Relaxed point defects in LaOSe (Cmce)

Each is one defect in a periodic cell, named by the atoms that it adds and removes. Nearby atoms may have rearranged, and its site needn't be the most stable one. Unless it was free, the lattice is the bulk crystal's, which may come from another functional.

La in place of one O atom (La17O15Se16, charge +5), loosely relaxed in r2SCAN:
48
Lattice="6.8103 3.0436 -6.0805 6.8103 -3.0436 6.0805 0 -12.1743 0" pbc="T T T"
Se 7.082 -7.061 -5.335
Se 6.779 -0.962 -5.338
Se 6.605 -9.851 -4.055
Se 6.662 -3.807 -4.12
La 9.001 -0.297 -3.102
La 4.622 -0.038 -3.117
La 4.544 -5.962 -3.014
La 8.843 -5.548 -2.912
La 9.102 -9.103 -2.806
Se 6.497 -8.209 -2.237
Se 6.834 -2.43 -2.171
O 9.911 -7.363 -1.725
O 3.376 -4.485 -1.554
O 3.446 -1.504 -1.606
O 10.239 -1.417 -1.572
O 10.346 -10.478 -1.531
O 3.426 -7.53 -1.513
O 10.242 -4.387 -1.532
O 3.475 -10.618 -1.407
Se 6.869 -11.134 -1.015
Se 6.751 -5.157 -0.65
La 2.35 -0.129 -0.219
La 4.561 -8.963 -0.057
La 2.232 -6.071 -0.056
La 11.27 -6.072 -0.097
La 4.51 -3.069 -0.082
La 11.308 -12.127 -0.001
La 9.161 -2.99 0.045
La 8.942 -9.146 0.401
Se 6.957 -0.827 0.473
Se 6.769 -6.977 0.895
O 3.377 -7.626 1.537
O 10.152 -7.615 1.516
O 3.403 -4.586 1.503
O 10.227 -4.597 1.499
O 10.186 -10.623 1.59
O 10.269 -1.521 1.566
O 3.455 -1.312 1.609
Se 6.778 -3.701 2.019
Se 6.587 -10.097 2.167
La 5.336 -12.713 2.995
La 4.648 -6.044 3.02
La 9.042 -6.039 2.985
La 9.188 -12.183 3.103
Se 6.758 -8.417 3.859
Se 7.048 -2.448 4.018
Se 6.871 -11.349 5.273
Se 6.827 -5.188 5.345

La in place of one O atom (La17O15Se16, charge +2, atomic moments summing to 0.4 μB), relaxed in r2SCAN:
48
Lattice="6.8103 3.0436 -6.0805 6.8103 -3.0436 6.0805 0 -12.1743 0" pbc="T T T"
Se 6.854 -1.031 -5.577
Se 6.918 -6.993 -5.071
Se 6.615 1.852 -4.196
Se 6.784 -3.734 -3.981
La 8.81 -9.141 -3.066
La 8.99 -0.284 -3.106
La 4.595 -0.006 -3.115
La 4.601 -6.034 -3.025
La 8.945 -5.706 -2.923
Se 6.796 -2.314 -2.071
Se 6.719 -7.785 -1.918
O 10.186 -7.545 -1.755
O 10.17 -10.483 -1.556
O 3.437 -7.573 -1.562
O 3.427 -1.492 -1.584
O 3.399 -10.623 -1.49
O 3.446 -4.511 -1.538
O 10.242 -4.434 -1.53
O 10.228 -1.439 -1.54
Se 6.816 -11.215 -1.065
Se 6.835 -5.047 -0.438
La 2.191 -0.108 -0.305
La 4.634 -9.021 -0.137
La 2.316 -6.106 -0.057
La 11.343 -6.078 -0.076
La 11.351 -12.146 0.003
La 4.498 -3.008 0.018
La 9.122 -2.977 0.041
La 9.04 -9.118 0.227
Se 6.804 -0.801 0.632
Se 6.846 -6.899 1.087
O 10.214 -10.642 1.533
O 3.428 -7.702 1.502
O 10.26 -7.631 1.473
O 3.422 -4.637 1.521
O 10.266 -4.593 1.481
O 3.26 -1.482 1.533
O 10.196 -1.504 1.535
Se 6.75 -10.11 2.056
Se 6.803 -3.648 2.092
La 9.11 -12.17 3.037
La 4.634 -6.072 3.022
La 9.13 -6.087 2.991
La 5.007 -12.254 3.199
Se 6.842 -8.507 3.854
Se 6.839 -2.138 4.018
Se 6.856 -5.323 4.996
Se 6.89 -11.297 5.425

La in place of one O atom (La17O15Se16, charge +4, atomic moments summing to 0.4 μB), loosely relaxed in r2SCAN:
48
Lattice="6.8103 3.0436 -6.0805 6.8103 -3.0436 6.0805 0 -12.1743 0" pbc="T T T"
Se 6.994 -7.044 -5.3
Se 6.797 -0.931 -5.323
Se 6.697 -3.805 -4.073
Se 6.625 -9.91 -4.033
La 9.037 -0.232 -3.095
La 4.614 -0.026 -3.108
La 9.136 -8.952 -2.964
La 4.559 -6.002 -3.008
La 8.87 -5.572 -2.923
Se 6.495 -8.306 -2.189
Se 6.84 -2.385 -2.162
O 10.29 -10.454 -1.61
O 3.442 -1.506 -1.604
O 10.256 -1.413 -1.57
O 3.456 -10.629 -1.473
O 3.415 -7.554 -1.505
O 9.835 -7.389 -1.527
O 3.385 -4.503 -1.548
O 10.247 -4.395 -1.541
Se 6.858 -11.182 -0.935
Se 6.771 -5.15 -0.68
La 2.335 -0.098 -0.234
La 2.244 -6.075 -0.052
La 11.277 -6.071 -0.061
La 4.515 -3.071 -0.062
La 11.327 -12.099 -0.026
La 4.515 -9.04 0
La 9.166 -2.986 0.033
La 8.991 -9.116 0.3
Se 6.947 -0.875 0.532
Se 6.751 -6.99 0.835
O 3.371 -7.617 1.549
O 10.178 -7.625 1.549
O 3.412 -4.596 1.506
O 10.228 -4.595 1.504
O 10.281 -1.513 1.536
O 10.224 -10.629 1.558
O 3.425 -1.437 1.567
Se 6.806 -3.75 2.036
Se 6.68 -10.028 2.178
La 5.262 -12.631 2.948
La 9.046 -6.065 2.995
La 4.649 -6.038 3.01
La 9.187 -12.168 3.067
Se 6.769 -8.382 3.915
Se 7.005 -2.398 3.979
Se 6.832 -11.355 5.269
Se 6.823 -5.183 5.331

La in place of one Se atom (La17O16Se15, charge +1), loosely relaxed in r2SCAN:
48
Lattice="6.8103 3.0436 -6.0805 6.8103 -3.0436 6.0805 0 -12.1743 0" pbc="T T T"
Se 6.776 -0.93 -5.375
Se 6.836 -7.069 -4.611
Se 6.786 -3.85 -3.929
Se 6.697 -10.245 -3.774
La 9.19 -5.729 -3.188
La 4.487 -0.062 -3.072
La 9.075 -0.025 -3.05
La 4.526 -5.988 -2.987
Se 6.801 -2.172 -2.175
La 7.542 -8.196 -2.094
O 9.787 -7.651 -1.594
O 3.329 -10.68 -1.514
O 10.191 -10.653 -1.488
O 3.494 -7.601 -1.517
O 3.387 -4.487 -1.503
O 10.281 -4.464 -1.548
O 3.351 -1.5 -1.522
O 10.267 -1.479 -1.536
Se 6.774 -11.168 -1.075
Se 6.865 -5.432 -0.984
La 4.434 -9.229 -0.004
La 11.306 -6.111 -0.042
La 2.263 -6.049 -0.05
La 4.539 -2.988 0.009
La 9.076 -3.016 -0.032
La 11.431 -0.077 0.045
La 2.191 -0.007 0.003
La 9.239 -9.371 0.251
Se 6.842 -7.352 0.683
Se 6.822 -0.629 0.818
O 3.354 -10.632 1.516
O 10.235 -7.668 1.535
O 3.501 -7.512 1.454
O 10.196 -4.668 1.47
O 3.426 -4.561 1.5
O 10.199 -1.605 1.491
O 3.376 -1.528 1.514
O 10.301 -10.771 1.616
Se 6.787 -9.821 2.154
Se 6.851 -3.851 2.152
La 4.505 -12.171 3.031
La 9.035 -6.071 3.04
La 4.652 -5.951 3.026
La 9.042 -12.216 3.077
Se 6.794 -8.241 3.936
Se 6.748 -2.029 3.925
Se 6.701 -11.405 4.978
Se 6.83 -5.215 5.214

La in place of one Se atom (La17O16Se15, charge +3), relaxed in r2SCAN:
48
Lattice="6.8103 3.0436 -6.0805 6.8103 -3.0436 6.0805 0 -12.1743 0" pbc="T T T"
Se 6.778 -0.877 -5.315
Se 6.767 -7.236 -4.982
Se 6.67 -9.972 -3.858
Se 6.784 -3.77 -3.904
La 9.188 -5.695 -3.232
La 4.504 -0.071 -3.082
La 9.066 -0.032 -3.067
La 4.51 -6.005 -2.996
Se 6.811 -2.206 -2.056
La 7.594 -8.102 -2.04
O 9.753 -7.659 -1.589
O 10.257 -4.49 -1.575
O 10.244 -1.494 -1.569
O 3.361 -10.689 -1.492
O 10.177 -10.643 -1.465
O 3.525 -7.609 -1.509
O 3.404 -4.505 -1.525
O 3.358 -1.51 -1.545
Se 6.769 -11.051 -1.213
Se 6.837 -5.405 -0.931
La 4.46 -9.241 0.019
La 11.286 -6.094 -0.014
La 2.276 -6.021 -0.038
La 4.525 -2.983 -0.002
La 9.091 -3.023 -0.035
La 11.382 -0.107 -0.019
La 2.212 -0.035 -0.031
La 9.175 -9.436 0.316
Se 6.832 -7.149 0.696
Se 6.876 -0.484 0.653
O 3.323 -10.606 1.548
O 10.209 -7.71 1.538
O 3.521 -7.507 1.459
O 10.195 -4.677 1.471
O 3.428 -4.545 1.497
O 10.2 -1.615 1.499
O 3.397 -1.504 1.535
O 10.303 -10.774 1.632
Se 6.839 -3.817 2.07
Se 6.788 -10.133 2.306
La 4.469 -12.189 3.043
La 9.039 -6.089 3.046
La 4.649 -5.955 3.025
La 9.102 -12.246 3.097
Se 6.754 -2.127 3.769
Se 6.782 -8.324 3.898
Se 6.825 -5.238 5.211
Se 6.824 -11.477 5.526

La in place of one Se atom (La17O16Se15, charge -1), loosely relaxed in r2SCAN:
48
Lattice="6.8103 3.0436 -6.0805 6.8103 -3.0436 6.0805 0 -12.1743 0" pbc="T T T"
Se 6.868 -1.01 -5.368
Se 6.876 -6.982 -4.596
Se 6.794 1.966 -4.116
Se 6.856 -3.787 -3.864
La 4.479 -5.745 -3.144
La 9.139 -5.981 -2.968
La 4.593 -0.004 -3.013
La 9.02 -0.004 -3.027
La 6.105 -8.229 -2.196
Se 6.795 -2.086 -1.989
O 10.302 -10.672 -1.566
O 3.782 -7.631 -1.614
O 3.431 -10.639 -1.55
O 10.189 -7.582 -1.539
O 3.366 -4.481 -1.516
O 10.24 -4.491 -1.462
O 3.367 -1.482 -1.498
O 10.211 -1.493 -1.519
Se 6.89 -10.704 -0.984
Se 6.781 -5.405 -0.979
La 11.459 -0.058 -0.05
La 9.263 -9.203 -0.02
La 2.314 -6.095 -0.019
La 11.39 -6.019 -0.01
La 2.163 -0.087 0.021
La 4.573 -3.02 0.065
La 9.033 -2.998 0.068
La 4.38 -9.333 0.188
Se 6.813 -7.319 0.624
Se 6.781 -1.05 0.841
O 10.344 -10.667 1.497
O 3.399 -7.651 1.542
O 10.185 -7.506 1.479
O 3.397 -4.642 1.511
O 10.228 -4.555 1.544
O 3.361 -1.602 1.521
O 10.257 -1.553 1.506
O 3.346 -10.771 1.567
Se 6.862 -9.897 1.966
Se 6.768 -3.986 2.41
La 9.107 -12.185 2.937
La 4.61 -12.24 2.987
La 4.566 -6.052 3.059
La 8.998 -5.98 3.051
Se 6.84 -8.413 3.876
Se 6.879 -14.001 4.147
Se 6.921 -11.45 4.91
Se 6.795 -5.352 5.059

La in place of one Se atom (La17O16Se15, charge -3), loosely relaxed in r2SCAN:
48
Lattice="6.8103 3.0436 -6.0805 6.8103 -3.0436 6.0805 0 -12.1743 0" pbc="T T T"
Se 6.844 -1.064 -5.299
Se 6.842 -6.885 -4.619
Se 6.873 1.999 -4.23
Se 6.835 -3.852 -3.778
La 4.385 -5.773 -3.151
La 9.172 -6.044 -2.971
La 4.627 0.02 -3.003
La 9.027 0.034 -3.019
La 5.967 -8.309 -2.332
Se 6.813 -2.108 -1.982
O 3.692 -7.614 -1.567
O 10.306 -10.661 -1.53
O 3.473 -10.599 -1.503
O 10.228 -7.614 -1.519
O 3.36 -4.462 -1.51
O 10.199 -1.464 -1.487
O 3.416 -1.44 -1.494
O 10.2 -4.512 -1.449
Se 6.754 -5.544 -1.229
Se 6.879 -10.746 -1.085
La 2.276 -6.096 -0.054
La 11.438 -6.04 -0.056
La 9.219 -9.226 -0.019
La 2.22 -0.047 0.031
La 11.465 -0.036 -0.022
La 4.603 -3.034 0.106
La 9.029 -2.998 0.125
La 4.443 -9.31 0.237
Se 6.847 -7.38 0.372
Se 6.835 -1 1.033
O 3.394 -7.638 1.544
O 10.161 -7.481 1.456
O 3.327 -4.589 1.53
O 3.428 -10.776 1.621
O 10.301 -10.693 1.551
O 10.281 -4.52 1.554
O 3.442 -1.608 1.578
O 10.252 -1.559 1.587
Se 6.736 -4.384 1.88
Se 6.88 -9.874 2.042
La 4.508 -6.01 3.037
La 9.019 -5.909 3.021
La 4.748 -12.275 3.107
La 8.972 -12.246 3.092
Se 6.798 -8.035 3.606
Se 6.905 -14.304 4.332
Se 6.911 -10.968 5.115
Se 6.785 -5.451 5.119

La in place of one Se atom (La17O16Se15, charge +2, atomic moments summing to 0.7 μB), relaxed in r2SCAN:
48
Lattice="6.8103 3.0436 -6.0805 6.8103 -3.0436 6.0805 0 -12.1743 0" pbc="T T T"
Se 6.777 -0.94 -5.332
Se 6.808 -7.125 -4.795
Se 6.784 -3.797 -3.895
Se 6.7 -10.157 -3.799
La 9.189 -5.721 -3.22
La 4.497 -0.067 -3.068
La 4.514 -6.002 -3.004
La 9.077 -0.03 -3.05
La 7.553 -8.147 -2.102
Se 6.81 -2.195 -2.078
O 9.753 -7.66 -1.604
O 10.264 -4.476 -1.563
O 3.341 -10.682 -1.495
O 10.2 -10.646 -1.466
O 3.51 -7.608 -1.518
O 3.394 -4.499 -1.517
O 3.354 -1.504 -1.524
O 10.264 -1.481 -1.536
Se 6.778 -11.104 -1.163
Se 6.844 -5.414 -0.977
La 2.259 -6.038 -0.054
La 4.458 -9.233 0.008
La 11.298 -6.097 -0.035
La 4.523 -2.983 0.009
La 9.091 -3.01 -0.023
La 11.421 -0.077 0.032
La 2.205 -0.018 -0.002
La 9.195 -9.396 0.276
Se 6.839 -7.19 0.661
Se 6.837 -0.576 0.742
O 3.351 -10.623 1.535
O 10.219 -7.686 1.531
O 3.508 -7.513 1.45
O 10.197 -4.666 1.473
O 3.424 -4.554 1.5
O 10.206 -1.604 1.507
O 3.391 -1.513 1.539
O 10.292 -10.77 1.623
Se 6.843 -3.842 2.111
Se 6.783 -10.021 2.223
La 4.505 -12.18 3.05
La 9.043 -6.079 3.042
La 4.64 -5.955 3.028
La 9.061 -12.231 3.092
Se 6.789 -8.252 3.841
Se 6.757 -2.142 3.829
Se 6.827 -5.253 5.238
Se 6.746 -11.37 5.253

O in place of one La atom (La15O17Se16, charge -1), loosely relaxed in r2SCAN:
48
Lattice="6.8103 3.0436 -6.0805 6.8103 -3.0436 6.0805 0 -12.1743 0" pbc="T T T"
Se 6.693 -0.822 -5.257
Se 6.769 -7.002 -5.228
Se 6.78 -10.047 -3.851
Se 6.696 -3.865 -3.898
La 9.1 -0.03 -3.105
La 4.458 -6.107 -2.997
La 8.99 -6.103 -3.028
La 4.324 0.061 -2.889
Se 6.81 -2.196 -2.211
Se 6.723 -8.419 -2.122
O 3.256 -10.409 -1.739
O 3.461 -1.729 -1.718
O 10.066 -10.62 -1.462
O 3.274 -7.526 -1.535
O 3.295 -4.597 -1.526
O 10.145 -4.534 -1.533
O 10.18 -1.503 -1.545
O 10.09 -7.558 -1.434
O 5.449 -11.302 -0.857
Se 6.712 -5.18 -0.776
Se 7.137 -11.604 -0.569
La 4.399 -2.984 -0.056
La 11.274 -12.173 0.006
La 4.289 -9.286 -0.016
La 9.059 -9.081 0.043
La 2.189 -6.105 -0.009
La 11.233 -6.078 0.013
La 9.08 -3.056 -0.001
Se 6.681 -6.951 0.801
Se 6.842 -1.104 1.029
O 10.078 -4.626 1.448
O 10.146 -1.528 1.446
O 10.179 -10.66 1.525
O 3.244 -7.613 1.528
O 3.313 -4.657 1.486
O 10.178 -7.649 1.554
O 3.626 -1.772 1.731
O 3.431 -10.51 1.766
Se 6.757 -9.922 2.163
Se 6.708 -3.926 2.3
La 4.372 -12.174 2.981
La 8.977 -12.121 3.012
La 4.417 -6.127 3.003
La 9.025 -6.104 3.041
Se 6.684 -8.308 3.918
Se 6.765 -2.278 3.993
Se 6.674 -11.396 5.274
Se 6.767 -5.21 5.256

O in place of one La atom (La15O17Se16, charge -3), loosely relaxed in r2SCAN:
48
Lattice="6.8103 3.0436 -6.0805 6.8103 -3.0436 6.0805 0 -12.1743 0" pbc="T T T"
Se 6.792 -6.949 -5.345
Se 6.724 -0.886 -5.273
Se 6.789 -9.854 -3.989
Se 6.746 -3.858 -3.919
La 9.05 -6.081 -3.078
La 9.026 0.032 -3.052
La 4.493 -6.085 -3.046
La 4.485 0.042 -3.003
Se 6.755 -8.302 -2.157
Se 6.84 -2.227 -2.171
O 3.604 -10.397 -1.765
O 3.561 -1.677 -1.767
O 3.325 -7.519 -1.551
O 10.18 -4.479 -1.569
O 10.189 -1.439 -1.57
O 10.142 -10.535 -1.472
O 10.142 -7.524 -1.471
O 3.338 -4.557 -1.549
Se 6.811 -11.257 -0.856
Se 6.748 -5.182 -0.829
La 4.481 -2.987 -0.09
La 11.345 -12.131 -0.033
La 4.457 -9.187 -0.003
La 9.044 -9.096 -0.007
La 2.201 -6.07 -0.032
La 11.288 -6.045 -0.015
La 9.061 -3.004 -0.029
Se 6.725 -6.946 0.773
Se 6.79 -0.829 0.767
O 10.14 -4.579 1.43
O 10.184 -1.543 1.436
O 10.208 -10.667 1.519
O 3.326 -7.582 1.487
O 10.188 -7.622 1.521
O 3.282 -4.63 1.475
O 3.204 -1.44 1.479
O 3.575 -10.452 1.734
Se 6.847 -9.903 2.139
Se 6.823 -3.826 2.108
O 4.336 -2.184 2.166
La 9.069 -12.171 3.021
La 4.529 -12.11 3.02
La 4.474 -6.031 2.982
La 9.041 -6.036 3.021
Se 6.736 -8.251 3.865
Se 6.9 -2.294 3.962
Se 6.733 -11.229 5.246
Se 6.778 -5.181 5.299

O in place of one La atom (La15O17Se16, charge -5), loosely relaxed in r2SCAN:
48
Lattice="6.8103 3.0436 -6.0805 6.8103 -3.0436 6.0805 0 -12.1743 0" pbc="T T T"
Se 6.789 -6.968 -5.329
Se 6.693 -0.961 -5.251
Se 6.647 -3.915 -3.938
Se 6.738 -10.009 -3.821
La 9.062 -0.037 -3.101
La 4.434 -6.109 -3.007
La 8.879 -5.967 -2.909
Se 6.92 -2.338 -2.166
La 4.656 0.128 -2.129
Se 6.636 -8.447 -2.005
O 3.428 -10.206 -1.868
O 10.253 -10.521 -1.652
O 3.535 -1.804 -1.747
O 10.307 -1.474 -1.661
O 3.176 -7.469 -1.592
O 10.2 -4.457 -1.55
O 3.252 -4.608 -1.54
O 9.955 -7.384 -1.341
Se 6.705 -5.137 -0.71
Se 7.506 -11.679 -0.531
La 11.342 -12.114 -0.097
La 9.125 -9.103 -0.09
La 4.404 -3.107 -0.067
La 2.108 -6.122 -0.034
La 11.246 -6.067 0.016
O 4.6 -11.625 0.065
La 4.215 -9.308 0.087
La 9.194 -2.995 0.051
Se 6.669 -7.002 0.769
Se 6.854 -1.305 0.911
O 10.161 -1.377 1.312
O 9.976 -4.731 1.372
O 10.27 -10.608 1.476
O 3.187 -7.56 1.539
O 3.313 -4.689 1.454
O 10.156 -7.671 1.569
O 3.495 -1.855 1.586
O 3.26 -10.333 1.935
Se 6.793 -9.927 1.971
Se 6.709 -3.832 2.208
La 4.401 -12.165 2.475
La 8.997 -12.129 2.827
La 4.486 -6.102 2.976
La 8.993 -6.073 3.005
Se 6.669 -8.373 3.824
Se 6.998 -2.424 4.125
Se 6.607 -11.307 5.196
Se 6.798 -5.221 5.345

O in place of one La atom (La15O17Se16, charge -2, atomic moments summing to 0.7 μB), relaxed in r2SCAN:
48
Lattice="6.8103 3.0436 -6.0805 6.8103 -3.0436 6.0805 0 -12.1743 0" pbc="T T T"
Se 6.695 -0.849 -5.251
Se 6.752 -6.983 -5.207
Se 6.691 -3.864 -3.876
Se 6.764 -10.077 -3.82
La 9.092 -0.027 -3.106
La 4.463 -6.105 -2.993
La 8.989 -6.108 -3.025
La 4.337 0.06 -2.894
Se 6.815 -2.177 -2.197
Se 6.723 -8.427 -2.099
O 3.256 -10.412 -1.737
O 3.465 -1.729 -1.715
O 10.08 -10.619 -1.458
O 3.269 -7.525 -1.531
O 3.288 -4.595 -1.517
O 10.147 -4.531 -1.53
O 10.179 -1.499 -1.546
O 10.099 -7.554 -1.428
O 5.462 -11.292 -0.866
Se 6.714 -5.184 -0.803
Se 7.161 -11.583 -0.588
La 4.417 -2.987 -0.056
La 4.293 -9.284 -0.017
La 9.059 -9.084 0.045
La 2.169 -6.105 -0.005
La 11.252 -6.074 0.021
La 9.062 -3.054 -0.001
La 11.299 -0.007 0.012
Se 6.684 -6.945 0.794
Se 6.848 -1.076 1.013
O 10.072 -4.625 1.449
O 10.148 -1.536 1.446
O 10.183 -10.668 1.532
O 3.24 -7.614 1.528
O 3.312 -4.657 1.486
O 10.173 -7.647 1.561
O 3.629 -1.77 1.728
O 3.44 -10.514 1.771
Se 6.76 -9.936 2.127
Se 6.701 -3.924 2.267
La 4.394 -12.179 2.99
La 8.964 -12.129 3.015
La 4.434 -6.122 3.006
La 9.008 -6.096 3.051
Se 6.677 -8.318 3.886
Se 6.735 -2.266 3.972
Se 6.734 -5.252 5.235
Se 6.673 -11.367 5.287

O in place of one Se atom (La16O17Se15, charge -2), loosely relaxed in r2SCAN:
48
Lattice="6.8103 3.0436 -6.0805 6.8103 -3.0436 6.0805 0 -12.1743 0" pbc="T T T"
Se 6.806 -0.821 -5.265
Se 6.843 -7.354 -4.882
Se 6.781 -3.903 -3.969
Se 7.04 -9.797 -3.671
La 9.137 -6.084 -3.13
La 9.147 0.008 -3.063
La 4.563 0.014 -3.048
La 4.621 -6.294 -2.875
Se 6.864 -2.266 -2.163
O 5.607 -7.85 -1.756
O 3.384 -10.659 -1.564
O 10.136 -7.577 -1.551
O 10.265 -4.524 -1.559
O 10.263 -10.647 -1.497
O 2.977 -7.559 -1.549
O 3.42 -4.538 -1.467
O 3.47 -1.502 -1.534
O 10.271 -1.494 -1.533
Se 6.881 -11.031 -1.275
Se 6.949 -5.245 -0.787
La 4.621 -8.977 -0.216
La 2.338 -12.18 0.017
La 9.133 -9.16 0.048
La 2.184 -6.084 0.011
La 11.342 -6.127 -0.012
La 4.605 -3.069 -0.017
La 9.127 -3.049 -0.027
La 11.387 -0.019 0.03
Se 6.84 -0.648 0.593
Se 6.92 -6.913 0.912
O 3.406 -10.725 1.541
O 10.191 -10.741 1.492
O 3.428 -7.603 1.507
O 10.195 -7.627 1.471
O 3.447 -4.599 1.524
O 10.258 -4.614 1.505
O 3.51 -1.594 1.51
O 10.261 -1.588 1.501
Se 6.791 -10.132 2.19
Se 6.888 -3.809 2.215
La 4.535 -12.173 3.048
La 9.007 -12.211 3.029
La 4.589 -6.086 3.006
La 9.158 -6.134 3.031
Se 6.806 -8.358 3.825
Se 6.795 -2.098 3.892
Se 6.859 -5.243 5.197
Se 6.655 -11.54 5.497

O in place of one Se atom (La16O17Se15, charge -4), loosely relaxed in r2SCAN:
48
Lattice="6.8103 3.0436 -6.0805 6.8103 -3.0436 6.0805 0 -12.1743 0" pbc="T T T"
Se 6.774 -1.028 -4.974
Se 6.847 -7.423 -4.85
Se 6.983 -9.835 -3.882
Se 6.794 -4.11 -3.849
La 9.158 -6.068 -3.102
La 4.629 -0.011 -3.091
La 9.071 -0.016 -3.092
La 4.625 -6.295 -2.845
Se 6.882 -2.481 -2.046
O 5.611 -7.881 -1.77
O 3.394 -10.647 -1.591
O 10.303 -4.522 -1.552
O 10.257 -1.478 -1.556
O 10.242 -10.64 -1.522
O 2.976 -7.554 -1.524
O 10.132 -7.578 -1.543
O 3.393 -4.546 -1.458
O 3.504 -1.496 -1.548
Se 6.867 -11.069 -1.181
Se 6.953 -5.245 -0.682
La 4.607 -8.982 -0.204
La 2.287 -0.028 -0.055
La 4.573 -3.071 -0.022
La 9.155 -3.05 -0.037
La 11.452 -0.044 -0.035
La 9.168 -9.157 0.066
La 2.132 -6.078 0.069
La 11.408 -6.108 0.058
Se 6.848 -0.703 0.575
Se 6.914 -6.985 0.987
O 3.389 -10.715 1.519
O 10.222 -10.74 1.482
O 3.432 -7.606 1.521
O 10.216 -7.629 1.491
O 3.444 -4.603 1.533
O 10.228 -4.617 1.517
O 3.451 -1.593 1.493
O 10.306 -1.584 1.475
Se 6.874 -3.503 2.01
Se 6.798 -10.088 2.265
La 4.492 -12.16 3.03
La 9.055 -12.198 3.01
La 4.649 -6.052 3.024
La 9.105 -6.116 3.053
Se 6.776 -1.899 3.794
Se 6.806 -8.276 3.913
Se 6.891 -5.03 4.819
Se 6.631 -11.508 5.485

Se in place of one La atom (La15O16Se17, charge +1), loosely relaxed in r2SCAN:
48
Lattice="6.8103 3.0436 -6.0805 6.8103 -3.0436 6.0805 0 -12.1743 0" pbc="T T T"
Se 6.776 -0.824 -5.292
Se 6.782 -6.964 -5.24
Se 6.828 -9.998 -3.896
Se 6.771 -3.862 -3.91
La 4.482 -6.08 -3.054
La 9.037 -6.083 -3.062
La 4.518 -0.082 -3.061
La 9.086 -0.017 -3.014
Se 6.773 -8.327 -2.221
Se 6.812 -2.217 -2.192
O 3.437 -1.6 -1.698
O 10.161 -7.583 -1.582
O 10.22 -10.619 -1.458
O 3.392 -7.596 -1.512
O 3.349 -4.56 -1.526
O 10.153 -4.54 -1.549
O 10.206 -1.502 -1.483
O 3.371 -10.642 -1.407
Se 6.806 -11.315 -0.823
Se 6.764 -5.22 -0.83
La 11.335 -12.189 0.034
Se 3.161 -11.893 -0.025
La 9.08 -9.15 -0.009
La 4.586 -9.003 0.009
La 2.254 -6.068 -0.002
La 11.282 -6.103 -0.039
La 4.442 -2.967 -0.005
La 9.075 -3.042 0.005
Se 6.797 -6.919 0.819
Se 6.838 -0.849 0.824
O 3.36 -10.655 1.413
O 10.172 -10.708 1.549
O 3.398 -7.658 1.516
O 10.194 -7.662 1.489
O 3.36 -4.641 1.521
O 10.191 -4.612 1.462
O 10.192 -1.568 1.586
O 3.533 -1.708 1.728
Se 6.778 -9.975 2.199
Se 6.765 -3.84 2.205
La 4.515 -12.259 3.038
La 9.057 -12.175 3.043
La 9.059 -6.084 3.034
La 4.489 -6.076 3.055
Se 6.758 -8.307 3.9
Se 6.824 -2.198 3.902
Se 6.82 -5.196 5.241
Se 6.76 -11.357 5.276

Se in place of one La atom (La15O16Se17, charge -1), loosely relaxed in r2SCAN:
48
Lattice="6.8103 3.0436 -6.0805 6.8103 -3.0436 6.0805 0 -12.1743 0" pbc="T T T"
Se 6.771 -6.94 -5.268
Se 6.766 -0.907 -5.26
Se 6.793 -9.952 -3.933
Se 6.775 -3.893 -3.854
La 4.522 -6.126 -3.054
La 4.559 0.08 -3.055
La 9.048 -6.128 -3.048
La 9.021 0.007 -3.047
Se 6.778 -2.197 -2.167
Se 6.762 -8.355 -2.148
O 3.528 -10.505 -1.697
O 10.179 -10.604 -1.578
O 10.189 -7.569 -1.456
O 3.355 -7.549 -1.52
O 3.403 -4.519 -1.511
O 10.189 -4.521 -1.49
O 10.155 -1.468 -1.547
O 3.381 -1.522 -1.406
Se 6.853 -11.346 -0.801
Se 6.8 -5.259 -0.841
La 4.473 -9.201 0.017
La 9.055 -9.142 -0.004
La 2.246 -6.11 0.006
La 11.313 -6.085 0.046
La 4.619 -3.18 0.011
La 9.063 -3.039 0.017
Se 3.195 -0.277 0.025
La 11.375 0.001 -0.023
Se 6.774 -6.949 0.832
Se 6.816 -0.885 0.861
O 3.394 -1.557 1.43
O 10.201 -10.705 1.506
O 3.357 -7.627 1.529
O 3.398 -4.588 1.526
O 10.218 -1.57 1.468
O 10.169 -7.648 1.559
O 10.175 -4.614 1.59
O 3.488 -10.591 1.704
Se 6.836 -9.946 2.158
Se 6.784 -3.893 2.185
La 9.055 -12.192 3.045
La 4.567 -12.116 3.086
La 4.512 -6.089 3.073
La 9.015 -6.092 3.069
Se 6.774 -8.298 3.89
Se 6.789 -2.24 3.918
Se 6.767 -11.264 5.281
Se 6.756 -5.26 5.265

Se in place of one La atom (La15O16Se17, charge -3), loosely relaxed in r2SCAN:
48
Lattice="6.8103 3.0436 -6.0805 6.8103 -3.0436 6.0805 0 -12.1743 0" pbc="T T T"
Se 6.76 -6.929 -5.3
Se 6.725 -0.899 -5.241
Se 6.886 -9.902 -3.923
Se 6.747 -3.924 -3.91
La 4.483 -6.061 -3.01
La 9.007 -6.116 -3.028
La 9.027 -0.084 -2.977
La 4.506 0.091 -2.993
Se 6.766 -2.286 -2.164
O 3.846 -10.097 -2.103
Se 6.764 -8.306 -2.14
O 10.177 -4.549 -1.557
O 3.459 -1.544 -1.65
O 10.139 -7.565 -1.483
O 3.295 -7.458 -1.528
O 3.315 -4.501 -1.522
O 10.198 -1.523 -1.54
O 10.187 -10.61 -1.392
Se 6.855 -11.306 -0.813
Se 6.723 -5.198 -0.786
La 4.434 -9.214 -0.097
La 9.053 -9.118 -0.001
La 2.193 -6.099 -0.002
La 11.293 -6.1 -0.003
La 9.064 -3.059 -0.012
La 4.427 -2.942 0.041
La 11.389 -0.007 0.005
Se 3.23 -12.001 0.183
Se 6.735 -6.973 0.804
Se 6.851 -0.919 0.771
O 10.187 -1.57 1.375
O 10.184 -10.658 1.53
O 3.323 -7.696 1.517
O 10.177 -7.628 1.543
O 3.3 -4.748 1.513
O 10.156 -4.614 1.47
O 3.358 -10.663 1.661
Se 6.719 -9.92 2.125
Se 6.784 -3.834 2.122
O 3.871 -2.126 2.083
La 4.523 -12.337 3.012
La 9.018 -12.118 2.954
La 4.502 -6.106 2.997
La 9.037 -6.012 3.063
Se 6.742 -8.288 3.885
Se 6.89 -2.299 3.963
Se 6.718 -11.285 5.214
Se 6.773 -5.218 5.302
